Relaxed structures from a DFT study of a free-standing 0.46 nm diameter [010] nanowire of PtSi (Pnma); 4 atoms per repeat

They can include metastable forms, forms that only their symmetry keeps from distorting, and reference structures, such as a clean host or a free molecule. Many lattices were held, and may come from another functional.

A wire (2 Pt and 2 Si atoms), relaxed in PBEsol:
4
Lattice="3.6133 0 0 0 14.6 0 0 -7.3 12.644" pbc="T F F"
Pt 2.71 3.694 4.772
Si 0.903 4.646 5.803
Si 2.71 2.654 6.841
Pt 0.903 3.606 7.872

A wire (2 Pt and 2 Si atoms), relaxed in r2SCAN:
4
Lattice="3.6133 0 0 0 14.6 0 0 -7.3 12.644" pbc="T F F"
Pt 2.71 3.696 4.778
Si 0.903 4.645 5.8
Si 2.71 2.655 6.844
Pt 0.903 3.605 7.866

A wire (2 Pt and 2 Si atoms, net moment 1.4 μB), relaxed in r2SCAN:
4
Lattice="3.6133 0 0 0 14.6 0 0 -7.3 12.644" pbc="T F F"
Pt 2.71 3.652 4.777
Si 0.903 4.681 5.783
Si 2.71 2.619 6.861
Pt 0.903 3.648 7.867
